Relaxed structures: Pnma YScO3(110) on Cmcm MgTi2O5(110)

1 cell of YScO3(110) on 1 of MgTi2O5(110), with [001] along [1-10]; the film is strained by +2.3% and −4.0% in the plane and +0.9% along its normal. The learned potential PET-MAD placed the film on the substrate, for up to three pairs of terminations. DFT then relaxed up to 6 Å on each side of the interface, with the rest of the substrate held and the rest of the film rigid, and the same atoms of each slab alone.

The interface (12 Mg, 108 O, 16 Sc, 24 Ti and 16 Y atoms), relaxed in r2SCAN+rVV10:
176
Lattice="5.1989 0 0 0 9.9689 0 0 0 53.76" pbc="T T F"
O 4.044 5.537 7.382
O 4.047 9.415 7.382
O 4.894 2.494 7.6
Mg 4.967 7.478 7.781
O 1.189 6.104 8.035
O 1.191 8.848 8.038
Ti 0.211 0.69 8.058
Ti 0.207 4.295 8.058
O 1.949 1.106 8.578
O 1.949 3.879 8.579
Ti 2.766 5.635 8.763
Ti 2.769 9.317 8.764
Mg 3.236 2.493 9.115
O 3.503 7.477 9.159
O 4.423 0.698 9.567
O 4.423 4.286 9.569
O 2.526 5.578 10.792
O 2.528 9.375 10.793
O 3.365 2.493 11.158
Mg 3.559 7.476 11.186
Ti 4.138 0.663 11.494
Ti 4.139 4.322 11.495
O 4.936 6.112 11.733
O 4.938 8.839 11.734
O 0.565 1.126 12.127
O 0.565 3.857 12.13
Ti 1.365 5.651 12.363
Ti 1.365 9.302 12.363
Mg 1.938 2.492 12.584
O 2.133 7.477 12.659
O 3 0.623 12.992
O 3 4.362 12.992
O 1.176 5.607 14.29
O 1.176 9.346 14.29
O 2.043 2.492 14.623
Mg 2.237 7.477 14.698
Ti 2.811 0.666 14.918
Ti 2.811 4.318 14.918
O 3.592 6.117 15.219
O 3.592 8.836 15.219
O 4.443 1.132 15.546
O 4.443 3.852 15.546
Ti 0.025 5.651 15.846
Ti 0.025 9.302 15.846
Mg 0.599 2.492 16.067
O 0.794 7.477 16.142
O 1.66 0.623 16.475
O 1.66 4.362 16.475
O 5.036 5.607 17.773
O 5.036 9.346 17.773
O 0.704 2.492 18.106
Mg 0.898 7.477 18.181
Ti 1.472 0.666 18.401
Ti 1.472 4.318 18.401
O 2.253 6.117 18.702
O 2.253 8.836 18.702
O 3.104 1.132 19.029
O 3.104 3.852 19.029
Ti 3.885 5.651 19.329
Ti 3.885 9.302 19.329
Mg 4.459 2.492 19.55
O 4.653 7.477 19.625
O 0.321 0.623 19.958
O 0.321 4.362 19.958
O 3.697 5.607 21.256
O 3.697 9.346 21.256
O 4.563 2.492 21.589
Mg 4.758 7.477 21.664
Ti 0.126 0.702 21.888
Ti 0.113 4.32 21.896
O 0.894 6.104 22.215
O 0.892 8.854 22.172
O 1.773 1.15 22.487
O 1.749 3.842 22.515
Ti 2.523 5.622 22.819
Ti 2.517 9.316 22.755
O 3.272 7.477 23.015
Mg 3.129 2.508 23.094
O 4.226 0.698 23.492
O 4.184 4.286 23.478
O 2.354 9.353 24.639
O 2.395 5.601 24.733
Mg 3.499 7.481 24.944
O 3.258 2.559 25.273
O 4.938 6.144 25.288
Ti 4.052 0.766 25.423
Ti 3.978 4.467 25.431
O 4.82 8.825 25.706
O 0.485 1.167 26.244
Ti 1.328 9.331 26.24
O 0.333 4.066 26.43
Ti 1.154 5.865 26.418
O 2.263 7.52 26.53
O 2.985 0.305 26.847
Mg 1.841 2.739 26.785
O 2.85 4.738 27.055
O 0.097 6.501 27.916
Y 3.847 8.53 27.902
O 0.959 9.04 28.114
O 2.268 2.091 28.559
Sc 3.823 5.236 28.894
Sc 0.806 0.909 29.11
O 4.196 9.913 29.577
O 3.106 7.22 29.71
O 0.058 2.668 29.908
Y 0.939 7.471 29.875
O 2.755 4.385 30.338
O 5.186 5.546 30.348
Y 3.299 2.116 30.432
O 1.722 0.027 30.718
Sc 0.923 3.982 31.203
Sc 3.547 9.075 31.305
O 5.085 7.855 31.824
Y 3.675 5.791 32.096
O 4.129 0.813 32.237
O 1.873 2.489 32.37
O 4.545 3.793 32.592
O 1.576 5.516 32.69
Y 1.036 0.445 32.809
O 2.507 8.405 32.971
Sc 3.5 2.306 33.604
Sc 0.901 7.292 33.604
O 4.469 6.163 34.182
Y 0.768 4.171 34.439
O 0.238 9.115 34.516
O 2.541 0.813 34.716
O 5.14 2.086 34.828
O 2.837 3.749 35.034
Y 3.365 8.696 35.105
O 1.87 6.703 35.362
Sc 0.901 0.592 35.938
Sc 3.5 5.575 35.938
O 5.132 4.45 36.517
Y 3.634 2.454 36.774
O 4.162 7.398 36.848
O 1.861 9.066 37.049
O 4.46 0.369 37.163
O 1.564 2.034 37.368
Y 1.034 6.979 37.438
O 2.531 4.985 37.697
Sc 0.901 3.86 38.273
Sc 3.5 8.844 38.273
O 4.469 2.732 38.851
Y 0.768 0.739 39.108
O 0.238 5.684 39.185
O 2.541 7.35 39.385
O 5.14 8.623 39.498
O 2.837 0.318 39.703
Y 3.365 5.265 39.774
O 1.87 3.272 40.031
Sc 3.5 2.144 40.607
Sc 0.901 7.13 40.608
O 5.102 1.003 41.153
Y 3.636 8.962 41.413
O 4.163 3.971 41.516
O 1.939 5.667 41.693
O 4.486 6.925 41.84
O 1.549 8.611 42.002
Y 1.045 3.641 42.066
O 2.49 1.611 42.339
Sc 0.9 0.464 42.83
Sc 3.545 5.459 43.055
O 4.462 9.351 43.479
Y 0.85 7.345 43.813
O 0.178 2.3 43.897
O 2.539 3.874 44.018
O 0.119 5.233 44.038
O 2.909 6.957 44.332
Y 3.272 1.774 44.462
O 1.923 9.866 44.559
Sc 0.946 3.728 45.124
Sc 3.635 8.656 45.154
O 0.244 8.123 45.835
O 3.993 0.475 46.197
O 1.701 2.298 46.239
Y 0.873 0.277 46.391

The strained slab of Pnma YScO3(110) alone (48 O, 16 Sc and 16 Y atoms), relaxed in r2SCAN+rVV10:
80
Lattice="5.1989 0 0 0 9.9689 0 0 0 32" pbc="T T F"
Y 3.464 9.164 6.723
O 4.292 7.147 6.859
O 1.386 8.969 6.9
O 2.836 1.32 7.272
Sc 1.029 0.789 7.952
Sc 3.552 5.721 7.988
O 4.526 9.555 8.548
Y 0.675 7.681 8.65
O 0.307 2.493 8.762
O 2.73 4.215 9.07
O 5.143 5.585 9.091
O 2.786 7.154 9.206
Y 3.447 2.099 9.297
O 1.86 0.084 9.624
Sc 0.949 3.989 10.044
Sc 3.499 8.979 10.277
O 5.093 7.838 10.765
Y 3.649 5.801 11.037
O 4.149 0.831 11.106
O 1.887 2.518 11.259
O 4.538 3.772 11.4
O 1.565 5.471 11.582
Y 1.037 0.479 11.698
O 2.505 8.437 11.953
Sc 3.502 2.313 12.497
Sc 0.902 7.298 12.497
O 4.471 6.17 13.074
Y 0.769 4.178 13.332
O 0.239 9.122 13.408
O 2.542 0.82 13.608
O 5.141 2.093 13.721
O 2.839 3.756 13.927
Y 3.367 8.703 13.998
O 1.871 6.71 14.255
Sc 0.902 0.599 14.831
Sc 3.501 5.582 14.831
O 5.133 4.457 15.409
Y 3.635 2.461 15.666
O 4.163 7.405 15.741
O 1.862 9.073 15.942
O 4.462 0.376 16.056
O 1.565 2.041 16.261
Y 1.036 6.986 16.331
O 2.533 4.992 16.589
Sc 0.902 3.867 17.166
Sc 3.502 8.851 17.166
O 4.471 2.739 17.744
Y 0.769 0.746 18.001
O 0.239 5.691 18.077
O 2.542 7.357 18.277
O 5.141 8.63 18.39
O 2.839 0.325 18.596
Y 3.367 5.272 18.667
O 1.871 3.279 18.924
Sc 3.501 2.151 19.5
Sc 0.902 7.136 19.5
O 5.104 1.01 20.045
Y 3.638 8.969 20.306
O 4.164 3.978 20.409
O 1.94 5.674 20.586
O 4.487 6.932 20.732
O 1.551 8.618 20.894
Y 1.046 3.648 20.959
O 2.491 1.618 21.232
Sc 0.901 0.471 21.723
Sc 3.546 5.466 21.947
O 4.463 9.358 22.372
Y 0.851 7.351 22.706
O 0.18 2.306 22.79
O 2.54 3.881 22.911
O 0.12 5.24 22.931
O 2.91 6.964 23.224
Y 3.273 1.781 23.355
O 1.924 9.873 23.452
Sc 0.948 3.735 24.017
Sc 3.636 8.663 24.046
O 0.245 8.13 24.727
O 3.994 0.482 25.09
O 1.702 2.305 25.132
Y 0.875 0.284 25.284

The interface (12 Mg, 108 O, 16 Sc, 24 Ti and 16 Y atoms), relaxed in r2SCAN+rVV10:
176
Lattice="5.1989 0 0 0 9.9689 0 0 0 53.76" pbc="T T F"
O 4.044 5.537 7.189
O 4.047 9.415 7.189
O 4.894 2.494 7.407
Mg 4.967 7.478 7.588
O 1.189 6.104 7.842
O 1.191 8.848 7.845
Ti 0.211 0.69 7.865
Ti 0.207 4.295 7.865
O 1.949 1.106 8.385
O 1.949 3.879 8.386
Ti 2.766 5.635 8.57
Ti 2.769 9.317 8.571
Mg 3.236 2.493 8.922
O 3.503 7.477 8.966
O 4.423 0.698 9.374
O 4.423 4.286 9.376
O 2.526 5.578 10.599
O 2.528 9.375 10.6
O 3.365 2.493 10.965
Mg 3.559 7.476 10.993
Ti 4.138 0.663 11.301
Ti 4.139 4.322 11.302
O 4.936 6.112 11.54
O 4.938 8.839 11.541
O 0.565 1.126 11.934
O 0.565 3.857 11.937
Ti 1.365 5.651 12.17
Ti 1.365 9.302 12.17
Mg 1.938 2.492 12.391
O 2.133 7.477 12.466
O 3 0.623 12.799
O 3 4.362 12.799
O 1.176 5.607 14.097
O 1.176 9.346 14.097
O 2.043 2.492 14.43
Mg 2.237 7.477 14.505
Ti 2.811 0.666 14.725
Ti 2.811 4.318 14.725
O 3.592 6.117 15.026
O 3.592 8.836 15.026
O 4.443 1.132 15.353
O 4.443 3.852 15.353
Ti 0.025 5.651 15.653
Ti 0.025 9.302 15.653
Mg 0.599 2.492 15.874
O 0.794 7.477 15.949
O 1.66 0.623 16.282
O 1.66 4.362 16.282
O 5.036 5.607 17.58
O 5.036 9.346 17.58
O 0.704 2.492 17.913
Mg 0.898 7.477 17.988
Ti 1.472 0.666 18.208
Ti 1.472 4.318 18.208
O 2.253 6.117 18.509
O 2.253 8.836 18.509
O 3.104 1.132 18.836
O 3.104 3.852 18.836
Ti 3.885 5.651 19.136
Ti 3.885 9.302 19.136
Mg 4.459 2.492 19.357
O 4.653 7.477 19.432
O 0.321 0.623 19.765
O 0.321 4.362 19.765
O 3.697 5.607 21.063
O 3.697 9.346 21.063
O 4.563 2.492 21.396
Mg 4.758 7.477 21.471
Ti 0.116 0.651 21.745
Ti 0.12 4.294 21.668
O 0.903 6.105 21.965
O 0.947 8.834 21.988
O 1.735 1.116 22.415
O 1.724 3.852 22.38
Ti 2.516 5.658 22.605
Ti 2.581 9.304 22.614
Mg 3.111 2.443 22.889
O 3.342 7.514 22.867
O 4.107 4.314 23.188
O 4.183 0.59 23.279
O 2.368 5.831 24.499
O 2.413 9.244 24.662
Mg 3.619 7.484 24.848
O 3.288 2.366 24.975
Ti 4.092 4.274 25.062
O 4.851 6.044 25.327
O 4.939 8.89 25.329
Ti 4.035 0.623 25.419
O 0.498 3.751 25.683
Ti 1.256 5.602 26.057
Ti 1.347 9.251 26.161
O 0.378 1.059 26.405
Mg 1.886 2.524 26.544
O 2.927 4.443 26.482
O 1.549 7.534 26.798
O 2.954 0.385 26.931
O 0.869 5.174 27.825
O 2.578 2.673 28.416
Y 3.997 4.688 28.369
O 3.548 6.831 28.352
Sc 4.041 1.354 28.889
Sc 1.675 6.615 28.927
O 0.2 9.918 29.445
O 4.817 3.127 29.818
Y 4.195 8.129 29.972
O 2.549 5.017 30.166
Y 1.714 2.932 30.424
O 0.044 6.166 30.354
O 2.09 7.973 30.43
O 3.023 0.889 30.583
Sc 1.388 9.759 31.215
Sc 4.16 4.717 31.387
O 5.069 8.606 31.972
O 0.805 1.586 32.162
Y 1.383 6.618 32.169
O 3.154 3.207 32.418
O 0.562 4.522 32.605
O 3.475 6.18 32.727
Y 3.925 1.105 32.779
O 2.466 9.155 33.026
Sc 1.494 3.026 33.652
Sc 4.094 8.011 33.652
O 0.525 6.883 34.23
Y 4.227 4.89 34.487
O 4.757 9.835 34.563
O 2.454 1.532 34.763
O 5.054 2.805 34.876
O 2.157 4.469 35.082
Y 1.629 9.416 35.153
O 3.125 7.422 35.41
Sc 4.094 1.311 35.986
Sc 1.495 6.295 35.986
O 5.062 5.17 36.565
Y 1.361 3.173 36.822
O 0.833 8.118 36.896
O 3.134 9.786 37.097
O 0.535 1.088 37.211
O 3.431 2.753 37.416
Y 3.961 7.699 37.486
O 2.463 5.705 37.745
Sc 4.094 4.58 38.321
Sc 1.494 9.563 38.321
O 0.525 3.451 38.899
Y 4.227 1.459 39.156
O 4.757 6.404 39.233
O 2.454 8.07 39.433
O 5.054 9.343 39.545
O 2.157 1.037 39.751
Y 1.629 5.984 39.822
O 3.125 3.991 40.079
Sc 1.495 2.863 40.655
Sc 4.094 7.849 40.655
O 5.051 1.732 41.262
Y 1.328 9.762 41.492
O 0.868 4.697 41.566
O 3.163 6.329 41.663
O 0.551 7.659 41.893
Y 3.991 4.242 42.13
O 3.387 9.293 42.18
O 2.45 2.304 42.368
Sc 1.602 6.154 42.919
Sc 3.991 1.174 43.083
O 0.451 0.003 43.617
O 4.7 2.95 43.887
Y 4.426 7.95 43.905
O 2.619 4.711 43.979
O 5.194 5.911 44.16
Y 1.571 2.809 44.427
O 2.336 7.603 44.376
O 2.832 1.002 44.876
Sc 1.646 9.379 45.079
Sc 4.233 4.561 45.366
O 0.296 8.25 45.907
O 0.84 4.098 46.091
Y 1.478 6.219 46.083
O 3.46 5.812 46.595

The strained slab of Pnma YScO3(110) alone (48 O, 16 Sc and 16 Y atoms), relaxed in r2SCAN+rVV10:
80
Lattice="5.1989 0 0 0 9.9689 0 0 0 32" pbc="T T F"
O 0.859 5.058 6.569
Y 4.072 4.658 7.059
O 3.442 6.771 7.065
O 2.891 2.637 7.255
Sc 1.634 6.311 7.79
Sc 4.24 1.508 8.075
O 0.229 9.885 8.287
Y 4.171 8.071 8.72
O 4.934 3.267 8.784
O 2.596 4.963 8.997
O 0.022 6.164 9.169
Y 1.824 2.927 9.259
O 2.1 7.928 9.257
O 3.048 0.911 9.537
Sc 1.388 9.706 10.062
Sc 4.205 4.719 10.23
O 5.045 8.578 10.781
O 0.789 1.582 10.978
Y 1.392 6.641 11.024
O 3.159 3.213 11.269
O 0.575 4.547 11.48
O 3.472 6.18 11.58
Y 3.93 1.107 11.666
O 2.444 9.13 11.886
Sc 1.493 3.023 12.498
Sc 4.093 8.008 12.498
O 0.524 6.88 13.075
Y 4.226 4.888 13.333
O 4.755 9.832 13.409
O 2.453 1.53 13.609
O 5.053 2.803 13.722
O 2.156 4.466 13.927
Y 1.628 9.413 13.998
O 3.124 7.42 14.255
Sc 4.093 1.309 14.832
Sc 1.494 6.292 14.831
O 5.061 5.167 15.41
Y 1.36 3.171 15.667
O 0.832 8.115 15.742
O 3.133 9.783 15.943
O 0.534 1.086 16.056
O 3.43 2.751 16.261
Y 3.96 7.696 16.331
O 2.462 5.702 16.59
Sc 4.093 4.577 17.167
Sc 1.493 9.561 17.167
O 0.524 3.449 17.744
Y 4.226 1.456 18.002
O 4.755 6.401 18.078
O 2.453 8.067 18.278
O 5.053 9.34 18.391
O 2.156 1.035 18.596
Y 1.628 5.982 18.668
O 3.124 3.989 18.924
Sc 1.494 2.861 19.501
Sc 4.093 7.846 19.501
O 5.05 1.73 20.108
Y 1.327 9.759 20.338
O 0.867 4.694 20.412
O 3.162 6.327 20.508
O 0.55 7.656 20.738
Y 3.99 4.239 20.976
O 3.386 9.29 21.025
O 2.449 2.301 21.213
Sc 1.601 6.152 21.765
Sc 3.99 1.172 21.929
O 0.45 0 22.463
O 4.699 2.948 22.733
O 2.618 4.709 22.825
Y 4.425 7.947 22.751
O 5.193 5.908 23.006
O 2.335 7.601 23.222
Y 1.569 2.806 23.273
O 2.83 1 23.721
Sc 1.645 9.376 23.925
Sc 4.232 4.559 24.211
O 0.295 8.248 24.753
O 0.839 4.096 24.937
Y 1.478 6.217 24.929
O 3.459 5.809 25.44
